Relaxed structures from a DFT study of B on Si's site at the perfect 60° dislocation in Si (Fd-3m)

They can include metastable forms and reference structures, such as a clean host or a free molecule. Learned potentials proposed many of the starting structures, and made any amorphous part.

The defect in the dipole's cell (BSi575, charge +1), relaxed in r2SCAN:
576
Lattice="18.2425 -18.9558 -1.0481 21.6862 18.9558 0.6063 0 0 15.3992" pbc="T T T"
Si 23.844 -0.398 -0.189
Si 25.985 0.44 -0.21
Si 17.632 -2.758 -0.069
Si 19.81 -16.201 0.001
Si 22.098 -15.401 0.013
Si 20.053 -6.718 0.042
Si 22.266 -5.92 0.043
Si 15.479 -3.593 -0.004
Si 22.117 -3.554 -0.038
Si 24.328 -2.732 -0.016
Si 15.455 -15.436 0.05
Si 15.624 -13.085 0.126
Si 22.269 -13.032 0.063
Si 17.832 -12.251 0.078
Si 24.544 -12.267 0.105
Si 17.888 -9.89 0.097
Si 24.595 -9.871 0.103
Si 20.1 -9.083 0.073
Si 13.5 -6.83 0.137
Si 26.849 -6.642 0.119
Si 15.643 -5.947 0.076
Si 29.106 -3.305 0.135
Si 11.299 -3.173 0.134
Si 13.538 -9.149 0.166
Si 26.851 -9.069 0.163
Si 29.101 -5.754 0.186
Si 11.339 -9.882 0.338
Si 31.532 -2.63 0.345
Si 10.893 -0.925 0.322
Si 32.163 -0.304 0.382
Si 9.129 -6.14 0.474
Si 38.781 -0.424 0.505
Si 34.449 0.395 0.488
Si 6.915 -6.786 0.603
Si 9.145 -3.855 0.584
Si 34.919 2.724 0.714
Si 4.993 -2.745 0.752
Si 29.03 0.929 0.888
Si 30.775 3.844 0.879
Si 33.016 6.77 0.872
Si 5.431 -0.409 0.962
Si 7.707 0.313 1.031
Si 1.133 0.41 0.967
Si 30.803 6.124 1.006
Si 8.397 2.623 1.127
Si 28.599 9.864 1.139
Si 28.629 3.14 1.341
Si 10.843 3.292 1.338
Si 10.841 5.746 1.293
Si 26.446 6.804 1.34
Si 13.087 9.061 1.314
Si 26.402 9.124 1.312
Si 24.305 13.065 1.349
Si 17.68 5.912 1.437
Si 24.298 5.935 1.409
Si 13.095 6.635 1.36
Si 19.893 6.708 1.439
Si 19.838 9.073 1.405
Si 15.344 9.862 1.375
Si 22.05 9.876 1.381
Si 22.098 12.237 1.397
Si 15.389 12.257 1.37
Si 17.663 13.02 1.412
Si 24.461 15.418 1.418
Si 15.628 2.727 1.496
Si 17.84 3.546 1.52
Si 24.469 3.585 1.493
Si 17.826 15.39 1.458
Si 20.112 16.186 1.471
Si 22.318 2.745 1.556
Si 13.98 -0.453 1.667
Si 20.555 -0.409 1.726
Si 27.229 -0.267 1.722
Si 16.121 0.391 1.66
Si 22.739 0.404 1.732
Si 18.739 -15.401 1.933
Si 18.762 -3.563 1.873
Si 25.558 -3.488 1.94
Si 14.379 -2.803 1.915
Si 20.95 -2.758 1.864
Si 16.499 -16.241 1.957
Si 18.921 -13.04 1.993
Si 21.162 -12.237 1.987
Si 21.219 -9.867 1.998
Si 16.793 -9.097 2.027
Si 23.458 -9.076 2.017
Si 16.74 -6.742 2.002
Si 23.426 -6.695 1.98
Si 18.926 -5.925 1.959
Si 25.661 -5.876 2.02
Si 12.364 -3.903 2.039
Si 27.798 -2.591 1.991
Si 14.564 -12.265 2.057
Si 14.608 -9.926 2.088
Si 27.974 -9.919 2.108
Si 30.229 -6.62 2.135
Si 12.436 -6.185 2.113
Si 32.518 -5.879 2.242
Si 31.091 0.702 2.208
Si 10.236 -9.162 2.3
Si 32.632 -3.491 2.275
Si 34.976 -2.762 2.341
Si 10.231 -6.862 2.362
Si 35.462 -0.425 2.415
Si 37.739 0.378 2.441
Si 5.868 -5.964 2.55
Si 8.128 -2.948 2.542
Si 5.942 -3.637 2.648
Si 31.718 2.911 2.745
Si 33.922 3.606 2.652
Si 10.848 -0.891 2.768
Si 34.044 5.937 2.769
Si 2.182 -0.398 2.892
Si 4.47 0.406 2.929
Si 8.568 -0.665 2.952
Si 4.946 2.744 2.987
Si 29.716 6.827 2.979
Si 29.698 9.128 3.039
Si 7.294 3.468 3.053
Si 7.417 5.859 3.087
Si 9.707 6.601 3.193
Si 11.963 9.903 3.221
Si 25.314 9.929 3.229
Si 12.152 2.627 3.319
Si 14.288 5.878 3.307
Si 27.556 6.03 3.25
Si 16.524 6.691 3.349
Si 23.196 6.727 3.332
Si 16.483 9.072 3.31
Si 23.139 9.082 3.302
Si 18.722 9.859 3.329
Si 18.773 12.229 3.335
Si 25.348 12.257 3.261
Si 21.014 13.028 3.331
Si 25.565 2.79 3.436
Si 14.402 3.495 3.385
Si 27.66 3.704 3.38
Si 21.011 5.915 3.373
Si 21.188 15.39 3.387
Si 23.433 16.218 3.369
Si 12.695 0.309 3.496
Si 19.001 2.748 3.469
Si 21.188 3.555 3.46
Si 17.23 -0.419 3.626
Si 19.398 0.4 3.622
Si 23.955 -0.387 3.677
Si 26.132 0.487 3.667
Si 19.807 -16.198 3.85
Si 15.49 -3.598 3.842
Si 22.118 -3.549 3.811
Si 11.222 -2.993 3.847
Si 17.64 -2.764 3.788
Si 24.337 -2.737 3.835
Si 15.442 -15.435 3.886
Si 22.092 -15.395 3.861
Si 22.266 -13.028 3.912
Si 17.832 -12.253 3.925
Si 17.887 -9.89 3.946
Si 20.101 -9.083 3.921
Si 20.054 -6.716 3.889
Si 15.643 -5.954 3.931
Si 22.269 -5.919 3.891
Si 15.621 -13.08 3.964
Si 24.541 -12.265 3.952
Si 24.592 -9.872 3.951
Si 13.542 -9.182 4.045
Si 26.848 -9.074 4.012
Si 13.513 -6.871 4.041
Si 26.841 -6.649 3.967
Si 29.09 -5.76 4.029
Si 29.079 -3.31 3.975
Si 11.336 -9.908 4.194
Si 31.497 -2.637 4.181
Si 32.014 -0.293 4.165
Si 9.139 -6.094 4.313
Si 34.367 0.405 4.309
Si 6.926 -6.758 4.446
Si 9.139 -3.796 4.409
Si 38.787 -0.428 4.354
Si 34.898 2.727 4.546
Si 5.016 -2.747 4.619
Si 33.009 6.74 4.73
Si 1.118 0.416 4.808
Si 30.794 3.773 4.759
Si 5.529 -0.42 4.852
Si 30.797 6.07 4.868
Si 7.875 0.293 4.969
Si 8.429 2.629 4.987
Si 28.602 9.89 4.986
Si 10.847 5.75 5.147
Si 26.434 6.848 5.139
Si 26.398 9.159 5.134
Si 10.857 3.3 5.196
Si 13.099 6.637 5.211
Si 13.089 9.062 5.165
Si 15.345 9.861 5.226
Si 22.052 9.877 5.234
Si 22.099 12.239 5.25
Si 15.391 12.254 5.222
Si 24.312 13.058 5.212
Si 15.619 2.727 5.345
Si 24.466 3.583 5.349
Si 17.678 5.909 5.29
Si 24.302 5.938 5.253
Si 19.893 6.705 5.294
Si 19.839 9.072 5.258
Si 17.664 13.017 5.261
Si 17.83 15.385 5.307
Si 24.475 15.416 5.282
Si 20.112 16.184 5.319
Si 22.314 2.749 5.4
Si 28.715 2.976 5.352
Si 17.838 3.54 5.374
Si 13.851 -0.498 5.492
Si 16.021 0.379 5.496
Si 22.737 0.406 5.55
Si 20.567 -0.411 5.556
Si 18.766 -3.567 5.726
Si 20.952 -2.759 5.715
Si 27.248 -0.322 5.683
Si 16.486 -16.236 5.801
Si 18.732 -15.404 5.783
Si 18.917 -13.043 5.844
Si 21.158 -12.241 5.839
Si 21.215 -9.871 5.849
Si 23.419 -6.703 5.832
Si 18.934 -5.927 5.81
Si 12.292 -3.735 5.802
Si 25.546 -3.507 5.797
Si 14.381 -2.807 5.753
Si 14.586 -12.276 5.914
Si 14.627 -9.949 5.948
Si 16.8 -9.095 5.878
Si 23.455 -9.084 5.868
Si 16.748 -6.739 5.853
Si 12.389 -6.061 5.929
Si 25.654 -5.89 5.873
Si 27.793 -2.64 5.86
Si 27.974 -9.915 5.958
Si 30.227 -6.612 5.983
Si 10.24 -9.145 6.14
Si 32.516 -5.869 6.086
Si 32.632 -3.477 6.116
Si 10.223 -6.843 6.201
Si 34.977 -2.757 6.183
Si 35.439 -0.418 6.234
Si 31.361 0.641 6.21
Si 37.729 0.382 6.275
Si 5.884 -5.959 6.406
Si 8.189 -2.948 6.416
Si 29.088 0.876 6.42
Si 5.985 -3.629 6.511
Si 33.982 3.619 6.52
Si 31.797 2.923 6.633
Si 34.066 5.945 6.627
Si 2.155 -0.392 6.723
Si 4.428 0.418 6.739
Si 4.942 2.75 6.828
Si 29.709 6.842 6.819
Si 8.768 -0.722 6.909
Si 7.293 3.482 6.893
Si 7.415 5.869 6.932
Si 29.703 9.142 6.879
Si 9.707 6.607 7.042
Si 27.504 6.166 7.076
Si 11.963 9.909 7.069
Si 25.334 9.898 7.096
Si 25.367 12.239 7.119
Si 12.154 2.597 7.177
Si 14.398 3.486 7.238
Si 27.586 3.887 7.167
Si 14.284 5.871 7.159
Si 21.023 5.912 7.225
Si 16.519 6.687 7.199
Si 23.21 6.727 7.184
Si 16.48 9.068 7.161
Si 23.146 9.081 7.153
Si 18.718 9.858 7.179
Si 18.769 12.228 7.187
Si 21.008 13.027 7.181
Si 21.179 15.389 7.236
Si 23.416 16.224 7.211
Si 19.01 2.747 7.321
Si 25.57 2.784 7.281
Si 21.201 3.551 7.318
Si 17.235 -0.414 7.444
Si 12.757 0.283 7.419
Si 23.831 -0.402 7.525
Si 19.419 0.4 7.458
Si 25.973 0.435 7.524
Si 17.634 -2.758 7.632
Si 19.807 -16.202 7.7
Si 22.095 -15.402 7.713
Si 20.051 -6.72 7.743
Si 22.264 -5.924 7.744
Si 15.48 -3.593 7.697
Si 22.112 -3.557 7.664
Si 24.323 -2.739 7.688
Si 15.461 -15.436 7.753
Si 15.627 -13.084 7.827
Si 22.267 -13.033 7.763
Si 17.834 -12.252 7.779
Si 24.543 -12.269 7.805
Si 17.888 -9.891 7.798
Si 24.593 -9.874 7.803
Si 20.1 -9.085 7.774
Si 13.5 -6.831 7.837
Si 26.844 -6.647 7.821
Si 15.644 -5.947 7.776
Si 29.094 -3.305 7.843
Si 11.299 -3.173 7.833
Si 13.538 -9.15 7.866
Si 26.85 -9.073 7.864
Si 29.097 -5.757 7.886
Si 11.339 -9.885 8.039
Si 31.535 -2.641 8.046
Si 10.893 -0.925 8.02
Si 32.218 -0.332 8.137
Si 9.13 -6.141 8.175
Si 38.769 -0.422 8.209
Si 34.488 0.39 8.21
Si 6.915 -6.787 8.303
Si 9.146 -3.856 8.284
Si 34.927 2.726 8.419
Si 4.992 -2.744 8.451
Si 30.786 3.828 8.595
Si 33.02 6.766 8.573
Si 5.43 -0.408 8.66
Si 7.706 0.314 8.73
Si 1.125 0.411 8.668
Si 30.807 6.113 8.708
Si 8.396 2.623 8.826
Si 28.6 9.863 8.841
Si 29.046 0.907 8.857
Si 10.842 3.293 9.037
Si 10.84 5.746 8.993
Si 13.086 9.063 9.014
Si 26.406 9.117 9.022
Si 24.304 13.067 9.047
Si 28.637 3.15 9.087
Si 17.68 5.912 9.136
Si 24.305 5.929 9.112
Si 13.095 6.636 9.059
Si 19.893 6.708 9.138
Si 26.457 6.794 9.067
Si 19.838 9.073 9.104
Si 15.343 9.864 9.074
Si 22.05 9.877 9.08
Si 22.097 12.238 9.096
Si 15.387 12.26 9.071
Si 17.661 13.023 9.112
Si 24.459 15.42 9.116
Si 15.629 2.727 9.195
Si 17.841 3.546 9.22
Si 24.491 3.58 9.207
Si 17.824 15.394 9.161
Si 20.11 16.188 9.172
Si 22.334 2.744 9.263
Si 13.98 -0.453 9.366
Si 20.564 -0.407 9.435
Si 16.122 0.39 9.358
Si 27.187 -0.29 9.484
Si 22.752 0.404 9.457
Si 18.739 -15.402 9.636
Si 18.763 -3.562 9.574
Si 25.553 -3.494 9.647
Si 14.378 -2.804 9.614
Si 20.953 -2.757 9.569
Si 16.499 -16.241 9.662
Si 18.921 -13.04 9.695
Si 21.162 -12.237 9.689
Si 21.219 -9.868 9.699
Si 16.794 -9.096 9.728
Si 23.458 -9.078 9.718
Si 16.74 -6.741 9.703
Si 23.424 -6.697 9.682
Si 18.927 -5.924 9.66
Si 25.659 -5.88 9.722
Si 12.364 -3.904 9.739
Si 27.794 -2.604 9.709
Si 14.567 -12.264 9.759
Si 14.609 -9.926 9.789
Si 27.974 -9.918 9.809
Si 30.228 -6.617 9.838
Si 12.436 -6.187 9.813
Si 32.517 -5.878 9.944
Si 10.236 -9.164 10
Si 32.632 -3.49 9.986
Si 34.976 -2.761 10.046
Si 31.162 0.691 9.967
Si 10.23 -6.864 10.062
Si 5.867 -5.962 10.248
Si 8.128 -2.947 10.242
Si 35.458 -0.425 10.152
Si 37.737 0.378 10.156
Si 5.942 -3.636 10.346
Si 33.937 3.609 10.361
Si 10.848 -0.891 10.466
Si 31.735 2.917 10.47
Si 34.047 5.937 10.473
Si 2.181 -0.397 10.591
Si 4.47 0.407 10.628
Si 8.568 -0.664 10.651
Si 4.945 2.744 10.686
Si 29.716 6.819 10.681
Si 29.698 9.122 10.74
Si 7.294 3.468 10.752
Si 7.417 5.859 10.787
Si 9.707 6.602 10.894
Si 11.962 9.905 10.921
Si 25.311 9.933 10.929
Si 12.151 2.627 11.017
Si 14.287 5.878 11.005
Si 27.569 5.995 10.977
Si 16.523 6.692 11.047
Si 23.197 6.725 11.031
Si 16.482 9.072 11.009
Si 23.138 9.081 11
Si 18.721 9.859 11.027
Si 18.772 12.229 11.034
Si 25.347 12.26 10.96
Si 21.013 13.029 11.03
Si 25.598 2.782 11.149
Si 14.401 3.496 11.083
Si 21.011 5.915 11.071
Si 21.188 15.391 11.087
Si 23.432 16.219 11.068
Si 12.694 0.309 11.195
Si 19.002 2.748 11.168
Si 21.191 3.555 11.16
Si 27.718 3.661 11.176
Si 17.227 -0.42 11.326
Si 19.395 0.4 11.323
Si 23.987 -0.375 11.408
Si 15.488 -3.6 11.541
Si 22.125 -3.543 11.514
Si 11.221 -2.992 11.546
Si 17.638 -2.765 11.488
Si 24.345 -2.727 11.546
Si 26.177 0.489 11.465
Si 19.81 -16.198 11.551
Si 15.442 -15.436 11.592
Si 22.094 -15.394 11.562
Si 22.267 -13.027 11.612
Si 17.832 -12.252 11.627
Si 17.888 -9.89 11.646
Si 20.102 -9.081 11.622
Si 20.057 -6.713 11.59
Si 15.64 -5.957 11.631
Si 22.272 -5.913 11.593
Si 15.62 -13.081 11.667
Si 24.542 -12.263 11.652
Si 24.593 -9.87 11.652
Si 13.535 -9.189 11.745
Si 26.849 -9.07 11.714
Si 13.509 -6.876 11.741
Si 26.843 -6.644 11.671
Si 29.091 -5.756 11.734
Si 29.082 -3.306 11.695
Si 11.328 -9.92 11.894
Si 31.493 -2.633 11.888
Si 9.139 -6.093 12.012
Si 31.972 -0.283 11.963
Si 34.34 0.409 12.042
Si 6.925 -6.757 12.144
Si 9.138 -3.796 12.108
Si 38.793 -0.43 12.061
Si 5.016 -2.746 12.318
Si 34.898 2.725 12.259
Si 32.995 6.725 12.431
Si 1.122 0.416 12.51
Si 30.757 3.74 12.475
Si 5.531 -0.42 12.551
Si 30.781 6.042 12.571
Si 7.876 0.293 12.668
Si 8.43 2.629 12.687
Si 28.601 9.891 12.683
Si 10.847 5.75 12.847
Si 26.431 6.854 12.834
Si 26.396 9.164 12.831
Si 10.857 3.3 12.895
Si 13.099 6.637 12.91
Si 13.089 9.062 12.865
Si 15.345 9.86 12.926
Si 22.05 9.877 12.931
Si 22.098 12.239 12.948
Si 15.391 12.253 12.923
Si 24.31 13.062 12.909
Si 15.617 2.727 13.042
Si 24.472 3.582 13.047
Si 17.676 5.909 12.988
Si 24.301 5.936 12.952
Si 19.891 6.705 12.991
Si 19.837 9.072 12.956
Si 17.665 13.016 12.962
Si 17.83 15.383 13.01
Si 24.475 15.418 12.98
Si 20.113 16.183 13.02
Si 22.317 2.751 13.098
Si 17.835 3.541 13.07
Si 13.848 -0.498 13.19
Si 16.017 0.379 13.194
Si 28.753 2.768 13.157
Si 20.561 -0.41 13.255
Si 22.73 0.407 13.252
Si 18.765 -3.567 13.426
Si 20.952 -2.758 13.415
Si 16.49 -16.236 13.503
Si 18.735 -15.403 13.484
Si 18.92 -13.04 13.544
Si 21.162 -12.236 13.539
Si 21.221 -9.864 13.549
Si 23.434 -6.685 13.532
Si 18.933 -5.927 13.51
Si 12.291 -3.736 13.501
Si 25.582 -3.462 13.499
Si 14.38 -2.807 13.452
Si 27.49 -0.169 13.473
Si 14.578 -12.28 13.613
Si 14.623 -9.953 13.648
Si 16.797 -9.096 13.577
Si 23.462 -9.071 13.567
Si 16.747 -6.74 13.553
Si 12.387 -6.061 13.628
Si 25.671 -5.857 13.574
Si 27.831 -2.556 13.573
Si 27.975 -9.915 13.658
Si 30.229 -6.614 13.684
Si 10.238 -9.146 13.839
Si 32.517 -5.87 13.787
Si 32.63 -3.479 13.819
Si 10.222 -6.843 13.9
Si 34.976 -2.757 13.884
Si 35.442 -0.417 13.94
Si 31.076 0.655 13.936
Si 37.732 0.381 13.978
Si 5.884 -5.958 14.104
Si 8.189 -2.947 14.115
B 29.091 0.913 14.111
Si 5.985 -3.628 14.21
Si 33.956 3.611 14.219
Si 31.778 2.887 14.343
Si 34.056 5.936 14.328
Si 2.162 -0.393 14.423
Si 4.432 0.418 14.439
Si 4.945 2.75 14.528
Si 29.704 6.843 14.514
Si 8.768 -0.722 14.609
Si 7.294 3.482 14.593
Si 7.416 5.869 14.632
Si 29.7 9.143 14.576
Si 9.707 6.607 14.742
Si 27.587 3.877 14.83
Si 27.503 6.156 14.757
Si 11.964 9.908 14.769
Si 25.33 9.906 14.79
Si 25.365 12.244 14.816
Si 12.154 2.596 14.877
Si 14.397 3.485 14.937
Si 14.284 5.87 14.858
Si 21.018 5.914 14.922
Si 16.519 6.687 14.899
Si 23.205 6.728 14.879
Si 16.48 9.067 14.86
Si 23.144 9.083 14.85
Si 18.719 9.856 14.879
Si 18.77 12.225 14.886
Si 21.009 13.025 14.88
Si 21.181 15.387 14.936
Si 23.418 16.223 14.911
Si 19.005 2.748 15.017
Si 25.566 2.785 14.983
Si 21.194 3.553 15.011
Si 17.229 -0.414 15.142
Si 12.756 0.283 15.119
Si 19.41 0.4 15.153
